Relaxed point defects in Mg2TeSe (R3m)

Each is one defect in a periodic cell, named by the atoms that it adds and removes. Nearby atoms may have rearranged, and its site needn't be the most stable one. Unless it was free, the lattice is the bulk crystal's, which may come from another functional.

Ge in place of one Te atom (GeMg24Se12Te11), relaxed in r2SCAN+rVV10:
48
Lattice="-8.7358 2.5218 -7.1566 -2.1839 -8.8263 -7.1566 -10.9197 1.2609 7.1566" pbc="T T T"
Se -10.833 -6.406 -11.573
Mg -10.898 -3.823 -10.992
Te -6.539 -3.964 -8.222
Te -15.662 -3.752 -8.217
Te -11.016 -3.842 -8.219
Te -8.691 -0.176 -8.189
Mg -13.35 -4.963 -7.259
Mg -8.815 -5.117 -7.16
Mg -18.043 -4.961 -7.176
Mg -6.472 -1.435 -7.165
Mg -10.922 -1.341 -7.124
Se -13.185 -4.941 -4.715
Se -8.819 -5.075 -4.599
Se -4.372 -5.096 -4.567
Se -17.512 -5.049 -4.595
Se -10.922 -1.279 -4.569
Se -6.536 -1.33 -4.581
Se -15.314 -1.221 -4.598
Se -12.994 2.523 -4.575
Se -19.681 -1.232 -4.546
Mg -15.258 -6.242 -3.89
Mg -17.489 -2.514 -3.857
Mg -15.259 1.297 -3.86
Mg -11.073 -6.289 -3.811
Mg -6.619 -6.293 -3.845
Mg -8.753 -2.571 -3.842
Mg -4.341 -2.562 -3.841
Mg -13.137 -2.485 -3.835
Mg -10.878 1.206 -3.761
Mg -6.463 1.165 -3.705
Ge -11.453 -5.998 -1.205
Te -14.553 -6.311 -1.083
Te -8.845 -2.545 -1.056
Te -13.191 -2.289 -1.054
Te -15.354 1.345 -1.056
Te -4.326 -2.521 -1.045
Te -10.857 1.287 -0.996
Te -6.293 1.134 -0.944
Mg -15.185 -3.805 0.019
Mg -11.122 -3.741 0.041
Mg -6.605 -3.733 -0.009
Mg -8.643 -0.022 0.012
Mg -3.941 -0.009 0.031
Mg -13.128 0.186 0.066
Mg -19.118 3.427 0.256
Se -13.1 0.036 2.63
Se -8.721 0.012 2.566
Mg -10.89 -1.232 3.332

Ge in place of one Te atom (GeMg24Se12Te11, charge +4), relaxed in r2SCAN+rVV10:
48
Lattice="-8.7358 2.5218 -7.1566 -2.1839 -8.8263 -7.1566 -10.9197 1.2609 7.1566" pbc="T T T"
Se -10.907 -6.286 -11.538
Mg -10.938 -3.763 -10.855
Te -4.293 -7.446 -8.277
Te -6.518 -3.722 -8.265
Te -15.373 -3.746 -8.208
Te -8.563 0.1 -8.184
Te -10.896 -3.82 -8.065
Mg -13.18 -5.054 -7.32
Mg -8.613 -5.029 -7.155
Mg -10.751 -1.26 -7.131
Mg -15.137 -1.239 -7.112
Mg -17.215 -5.28 -7.032
Mg -4.476 -4.93 -7.001
Mg -6.494 -1.281 -7.035
Mg -9.272 2.212 -6.762
Mg -10.824 -6.439 -4.698
Se -17.522 -5.053 -4.564
Se -8.701 -5.087 -4.59
Se -15.232 -1.266 -4.579
Se -10.816 -1.204 -4.563
Se -4.359 -5.069 -4.498
Se -19.658 -1.279 -4.457
Se -6.531 -1.301 -4.507
Se -12.976 2.495 -4.507
Se -13.105 -5.1 -4.406
Mg -13.008 -2.386 -4.026
Mg -15.437 -6.448 -3.941
Mg -8.716 -2.562 -3.898
Mg -17.408 -2.513 -3.876
Mg -15.165 1.242 -3.859
Mg -6.536 -6.346 -3.842
Mg -4.391 -2.566 -3.775
Mg -6.558 1.188 -3.789
Mg -10.867 1.233 -3.619
Ge -12.664 -5.342 -1.842
Te -13.102 -2.667 -1.166
Te -8.669 -2.736 -1.125
Te -15.254 1.169 -1.085
Te -4.209 -2.524 -1.018
Te -6.46 1.25 -1.009
Te -10.806 1.139 -0.844
Mg -8.547 -0.231 -0.027
Mg -4.43 -0.1 0.135
Mg -13.094 0.035 0.087
Mg -10.842 -3.288 0.285
Se -13.1 -0.111 2.608
Se -8.659 -0.135 2.552
Mg -10.88 -1.258 3.379

Ge in place of one Te atom (GeMg24Se12Te11, charge +1, atomic moments summing to 0.4 μB), relaxed in r2SCAN+rVV10:
48
Lattice="-8.7358 2.5218 -7.1566 -2.1839 -8.8263 -7.1566 -10.9197 1.2609 7.1566" pbc="T T T"
Se -10.845 -6.397 -11.486
Mg -10.911 -3.804 -10.97
Te -6.516 -3.951 -8.217
Te -10.998 -3.833 -8.207
Te -15.654 -3.729 -8.223
Te -8.65 -0.155 -8.215
Mg -13.348 -4.963 -7.304
Mg -8.793 -5.102 -7.168
Mg -17.911 -4.98 -7.097
Mg -6.458 -1.43 -7.149
Mg -10.884 -1.329 -7.126
Mg -8.344 2.124 -6.78
Se -13.24 -4.896 -4.756
Se -4.378 -5.103 -4.569
Se -8.817 -5.044 -4.603
Se -19.67 -1.264 -4.58
Se -10.913 -1.263 -4.572
Se -6.532 -1.318 -4.575
Se -15.318 -1.178 -4.579
Se -17.528 -5.041 -4.55
Se -12.997 2.529 -4.541
Mg -15.272 -6.268 -3.951
Mg -11.105 -6.17 -3.995
Mg -8.745 -2.542 -3.857
Mg -13.141 -2.446 -3.878
Mg -6.625 -6.288 -3.85
Mg -4.35 -2.57 -3.848
Mg -17.465 -2.499 -3.839
Mg -15.268 1.34 -3.845
Mg -10.895 1.2 -3.724
Mg -6.47 1.151 -3.67
Ge -11.623 -6.171 -1.31
Te -14.556 -6.335 -1.126
Te -8.79 -2.54 -1.061
Te -4.297 -2.536 -1.055
Te -13.14 -2.403 -1.083
Te -15.343 1.35 -1.043
Te -10.868 1.265 -0.968
Te -6.301 1.137 -0.917
Mg -15.192 -3.823 0.027
Mg -11.013 -3.699 0.034
Mg -6.557 -3.729 0.015
Mg -8.647 -0.01 0.046
Mg -13.127 0.111 0.042
Mg -4.011 -0.057 0.077
Se -13.11 0.011 2.605
Se -8.738 0.074 2.609
Mg -10.899 -1.231 3.3

Ge in place of one Te atom (GeMg24Se12Te11, charge +3, atomic moments summing to 0.4 μB), relaxed in r2SCAN+rVV10:
48
Lattice="-8.7358 2.5218 -7.1566 -2.1839 -8.8263 -7.1566 -10.9197 1.2609 7.1566" pbc="T T T"
Se -10.879 -6.294 -11.499
Mg -10.939 -3.749 -10.89
Te -4.216 -7.498 -8.295
Te -15.443 -3.734 -8.272
Te -6.609 -3.78 -8.24
Te -8.552 0.17 -8.16
Te -10.919 -3.744 -8.139
Mg -13.192 -5.003 -7.326
Mg -8.755 -5.079 -7.145
Mg -4.5 -4.971 -7.073
Mg -6.523 -1.317 -7.056
Mg -15.243 -1.231 -7.144
Mg -10.755 -1.201 -7.141
Mg -17.136 -5.39 -7.041
Mg -8.851 2.454 -6.798
Se -13.221 -5.019 -4.722
Se -17.516 -5.077 -4.585
Se -8.788 -5.064 -4.57
Se -4.38 -5.077 -4.558
Se -15.289 -1.239 -4.599
Se -10.874 -1.238 -4.584
Se -6.554 -1.318 -4.517
Se -13.017 2.5 -4.507
Se -19.649 -1.253 -4.426
Mg -11.012 -6.278 -4.307
Mg -13.082 -2.467 -4.092
Mg -15.337 -6.383 -3.978
Mg -6.587 -6.323 -3.888
Mg -17.422 -2.536 -3.854
Mg -8.756 -2.549 -3.853
Mg -4.384 -2.568 -3.814
Mg -6.531 1.167 -3.761
Mg -15.217 1.265 -3.844
Mg -10.885 1.216 -3.724
Ge -12.512 -5.413 -1.472
Te -13.11 -2.727 -1.21
Te -8.766 -2.62 -1.06
Te -15.201 1.037 -1.061
Te -4.264 -2.565 -1.045
Te -10.818 1.198 -0.963
Te -6.397 1.198 -0.992
Mg -8.606 -0.089 0.043
Mg -12.968 -0.058 0.084
Mg -4.325 -0.139 0.134
Mg -10.885 -3.581 0.267
Se -13.085 -0.089 2.61
Se -8.683 0.003 2.627
Mg -10.863 -1.228 3.382

Ge in place of one Te atom (GeMg48Se24Te23, charge -2), relaxed in r2SCAN+rVV10:
96
Lattice="4.3679 -12.609 -7.1566 8.7358 -10.0872 7.1566 -10.9197 -11.3481 0" pbc="T T T"
Se -2.181 -23.949 -4.584
Se -4.385 -20.182 -4.571
Se 0.01 -20.158 -4.586
Se -2.213 -16.408 -4.557
Se 2.223 -16.407 -4.564
Se 6.574 -16.396 -4.572
Se 0.001 -12.57 -4.568
Se 4.355 -12.616 -4.596
Se 2.173 -8.809 -4.565
Mg -4.38 -25.214 -3.855
Mg -2.172 -21.413 -3.854
Mg 0.008 -17.605 -3.879
Mg -2.143 -13.885 -3.879
Mg 2.145 -13.89 -3.883
Mg 0.008 -25.207 -3.83
Mg -6.572 -21.449 -3.847
Mg 2.191 -21.42 -3.827
Mg 4.369 -17.654 -3.835
Mg -4.364 -17.649 -3.834
Mg -0.015 -10.089 -3.835
Te -2.176 -21.428 -1.068
Te 0.009 -17.647 -1.059
Te -2.171 -13.861 -1.058
Te 2.187 -13.862 -1.078
Te 6.538 -13.86 -1.072
Te 4.365 -10.093 -1.062
Te 2.168 -28.991 -1.041
Te 4.367 -25.258 -1.014
Te -0.021 -25.214 -1.046
Te 2.206 -21.439 -1.035
Te 6.601 -21.412 -1.009
Te 10.876 -21.414 -1.03
Te -4.37 -17.66 -1.032
Te 4.372 -17.643 -1.047
Te 8.727 -17.631 -1.041
Te -6.528 -13.868 -1.05
Te -4.361 -10.061 -1.036
Te 0.009 -10.083 -1.049
Te -2.139 -6.272 -1.017
Te 2.197 -6.312 -1.035
Te 0.002 -2.569 -1.031
Mg 4.359 -30.27 0.01
Mg 2.18 -26.466 0.024
Mg 6.79 -26.343 -0.033
Mg 8.742 -22.979 -0.04
Mg 0.009 -22.686 0.015
Mg 4.431 -22.723 -0.007
Mg -2.168 -18.909 0.018
Mg 2.192 -18.906 0.021
Mg 6.543 -18.913 0.036
Mg 10.907 -18.919 0.019
Mg -8.731 -15.123 0.013
Mg -4.344 -15.128 0.015
Mg 0.017 -15.121 0.02
Mg 4.354 -15.124 0.032
Mg 8.709 -15.115 0.031
Mg 2.178 -11.356 0.036
Mg -6.549 -11.334 0.001
Mg -2.175 -11.338 0.02
Mg 6.556 -11.342 0.024
Mg -0.006 -7.567 0.038
Mg 4.368 -7.583 0.038
Mg -4.363 -7.489 -0.015
Mg -2.421 -3.635 -0.034
Se 2.168 -26.478 2.599
Se 0.006 -22.694 2.582
Se 4.383 -22.692 2.579
Se -2.178 -18.909 2.584
Se 2.187 -18.907 2.59
Se 6.548 -18.886 2.603
Se -4.358 -15.127 2.586
Se 0.009 -15.122 2.587
Se 4.363 -15.131 2.567
Se 8.722 -15.116 2.592
Se -2.178 -11.342 2.591
Se 2.177 -11.344 2.57
Se 6.563 -11.339 2.558
Se 0.021 -7.573 2.606
Se 4.373 -7.576 2.598
Mg -0.024 -27.727 3.337
Mg 2.2 -23.946 3.317
Mg 0.007 -20.17 3.333
Mg 4.377 -20.171 3.329
Mg -6.542 -16.405 3.332
Mg -2.163 -16.387 3.334
Mg -2.213 -23.932 3.358
Mg -4.362 -20.208 3.359
Mg 2.214 -16.367 3.371
Mg 6.514 -16.358 3.373
Mg 0.036 -12.591 3.373
Mg 2.192 -8.868 3.379
Mg 4.366 -12.607 3.614
Te -0.027 -20.196 6.115
Te 2.139 -16.372 6.14
Ge 4.364 -12.615 6.1
Mg 8.672 -10.124 7.134

Ge in place of one Te atom (GeMg48Se24Te23, charge +2), relaxed in r2SCAN+rVV10:
96
Lattice="4.3679 -12.609 -7.1566 8.7358 -10.0872 7.1566 -10.9197 -11.3481 0" pbc="T T T"
Mg -6.533 -23.895 -7.131
Se -2.181 -23.957 -4.564
Se -0.007 -20.171 -4.56
Se -4.318 -20.148 -4.587
Se 6.521 -16.379 -4.609
Se 4.385 -12.6 -4.579
Se 2.225 -8.808 -4.634
Se 2.154 -16.387 -4.548
Se 0.016 -12.593 -4.368
Se -2.159 -16.364 -4.318
Mg -6.506 -21.41 -3.896
Mg 0.029 -9.997 -3.873
Mg -4.357 -25.212 -3.831
Mg -0.013 -25.223 -3.84
Mg -2.181 -21.45 -3.799
Mg 2.172 -21.415 -3.831
Mg 4.385 -17.639 -3.81
Mg 2.245 -13.863 -3.801
Mg -4.368 -17.68 -3.743
Mg 0.018 -17.707 -3.721
Mg -2.204 -13.819 -3.683
Ge 7.43 -24.483 -1.477
Te 4.678 -25.147 -1.26
Te 6.661 -21.74 -1.282
Te 2.252 -29.037 -1.078
Te 8.802 -17.706 -1.113
Te 2.243 -13.975 -1.06
Te -6.56 -13.856 -1.063
Te 4.396 -10.082 -1.133
Te -4.419 -10.041 -1.069
Te -0.09 -10.021 -1.138
Te -2.261 -6.27 -1.15
Te 2.17 -6.282 -1.105
Te 0.186 -25.224 -1.05
Te 10.798 -21.594 -1.017
Te -2.19 -21.479 -1.016
Te 2.207 -21.429 -1.039
Te 4.445 -17.779 -1.035
Te -4.358 -17.655 -0.988
Te 0.011 -17.705 -0.966
Te 6.627 -13.909 -1.05
Te -2.187 -13.834 -0.936
Mg 2.132 -11.349 -0.311
Mg -0.036 -7.517 -0.06
Mg 0.052 -30.338 -0.034
Mg 4.493 -30.181 0.014
Mg 2.322 -26.552 0.026
Mg -2.062 -26.5 -0.045
Mg 0.016 -22.7 0.038
Mg 4.359 -22.675 0.019
Mg 6.676 -18.986 -0.019
Mg 0.011 -15.157 0.012
Mg 4.454 -15.198 0.009
Mg -4.395 -15.123 0.04
Mg 6.515 -11.382 0.024
Mg -6.566 -11.347 0.03
Mg -2.236 -11.276 0.01
Mg 4.344 -7.575 -0.031
Mg -4.391 -7.548 0.04
Mg 2.164 -3.762 -0.024
Mg -2.199 -18.964 0.071
Mg 2.21 -18.924 0.086
Mg -1.861 -3.959 0.139
Mg 8.74 -22.827 0.318
Mg 6.668 -26.378 0.368
Se 2.003 -11.268 2.214
Se 6.557 -18.915 2.516
Se 8.769 -15.125 2.522
Se 4.332 -7.568 2.533
Se -0.065 -7.514 2.51
Se 2.265 -26.45 2.564
Se -0.022 -22.688 2.602
Se 4.396 -22.683 2.565
Se -2.234 -18.945 2.638
Se 2.18 -18.877 2.642
Se -4.39 -15.128 2.597
Se -0.013 -15.143 2.572
Se 4.345 -15.058 2.577
Se 6.429 -11.379 2.608
Se -2.233 -11.304 2.571
Mg 2.114 -8.812 3.034
Mg -0.054 -12.593 3.055
Mg 4.094 -12.482 3.12
Mg -2.238 -23.958 3.249
Mg 6.561 -16.346 3.204
Mg 0.043 -27.72 3.265
Mg 2.179 -23.927 3.32
Mg -4.437 -20.202 3.319
Mg -0.017 -20.163 3.345
Mg 4.368 -20.148 3.316
Mg -6.581 -16.392 3.258
Mg -2.209 -16.402 3.289
Mg 2.188 -16.341 3.331
Te 0.018 -20.109 6.124
Te 2.286 -16.142 6.145
Te 8.699 -12.534 6.051

Ge in place of one Te atom (GeMg48Se24Te23, charge -1, atomic moments summing to 0.4 μB), relaxed in r2SCAN+rVV10:
96
Lattice="4.3679 -12.609 -7.1566 8.7358 -10.0872 7.1566 -10.9197 -11.3481 0" pbc="T T T"
Se -2.181 -23.956 -4.58
Se -4.352 -20.164 -4.594
Se 0.012 -20.158 -4.575
Se 2.211 -16.42 -4.564
Se 6.565 -16.406 -4.583
Se -0.023 -12.616 -4.589
Se 4.361 -12.621 -4.601
Se 2.187 -8.842 -4.6
Se -2.169 -16.364 -4.526
Mg -4.376 -25.226 -3.86
Mg -6.542 -21.444 -3.874
Mg -2.169 -21.423 -3.851
Mg 2.158 -13.892 -3.881
Mg -0.003 -10.105 -3.864
Mg 0.008 -25.213 -3.831
Mg 2.192 -21.421 -3.821
Mg 4.376 -17.665 -3.837
Mg -4.345 -17.641 -3.844
Mg 0.018 -17.63 -3.818
Mg -2.174 -13.852 -3.789
Te -2.171 -21.431 -1.07
Te 4.373 -17.66 -1.051
Te 8.755 -17.669 -1.054
Te -6.551 -13.872 -1.051
Te 2.188 -13.879 -1.085
Te 6.567 -13.886 -1.079
Te 0.008 -10.113 -1.076
Te 4.374 -10.099 -1.089
Te -2.136 -6.356 -1.05
Te 2.204 -6.325 -1.067
Te 2.172 -29.036 -1.042
Te 0.022 -25.227 -1.045
Te 4.413 -25.226 -1.016
Te 10.779 -21.575 -1.026
Te 2.168 -21.419 -1.03
Te 6.529 -21.415 -1.048
Te -4.356 -17.655 -1.05
Te 0.002 -17.646 -1.02
Te -2.184 -13.854 -1.004
Te -4.386 -10.066 -1.029
Te -0.014 -2.566 -1.038
Mg 4.443 -30.19 -0.012
Mg 2.221 -26.496 0.01
Mg 8.535 -23.011 -0.021
Mg -4.358 -22.704 -0.017
Mg -0.005 -22.702 0.026
Mg 4.361 -22.692 0.014
Mg 10.909 -19.024 -0.016
Mg -2.181 -18.92 0.034
Mg 2.192 -18.898 0.048
Mg 6.558 -18.91 0.026
Mg -4.371 -15.133 0.025
Mg 0.017 -15.117 0.039
Mg 4.369 -15.132 0.004
Mg 8.748 -15.143 0.01
Mg 2.191 -11.364 -0.002
Mg -6.575 -11.343 0.007
Mg -2.185 -11.318 0.036
Mg 0.028 -7.6 0.017
Mg 4.382 -7.585 0.01
Mg -4.371 -7.515 0.004
Mg -2.321 -3.795 -0.01
Mg 2.175 -3.797 0.003
Mg 6.806 -26.178 0.066
Se 4.376 -15.128 2.549
Se 2.186 -11.345 2.545
Se 6.582 -11.342 2.524
Se 2.192 -26.482 2.581
Se -0.001 -22.696 2.593
Se 4.371 -22.685 2.592
Se -2.192 -18.918 2.601
Se 2.183 -18.892 2.618
Se 6.552 -18.906 2.589
Se -4.364 -15.132 2.592
Se 0.012 -15.12 2.606
Se 8.741 -15.137 2.574
Se -2.174 -11.338 2.604
Se 0.016 -7.578 2.582
Se 4.375 -7.581 2.575
Mg 0.002 -27.754 3.301
Mg -2.203 -23.96 3.341
Mg 2.189 -23.955 3.319
Mg 0 -20.172 3.34
Mg 4.37 -20.162 3.338
Mg -6.547 -16.41 3.32
Mg -2.171 -16.39 3.332
Mg 6.535 -16.373 3.333
Mg 2.192 -8.857 3.331
Mg -4.373 -20.214 3.351
Mg 2.22 -16.352 3.371
Mg 0.035 -12.588 3.356
Mg 4.393 -12.584 3.429
Ge 4.522 -12.677 5.976
Te -0.026 -20.142 6.124
Te 2.236 -16.202 6.157
Mg 8.687 -10.116 7.134
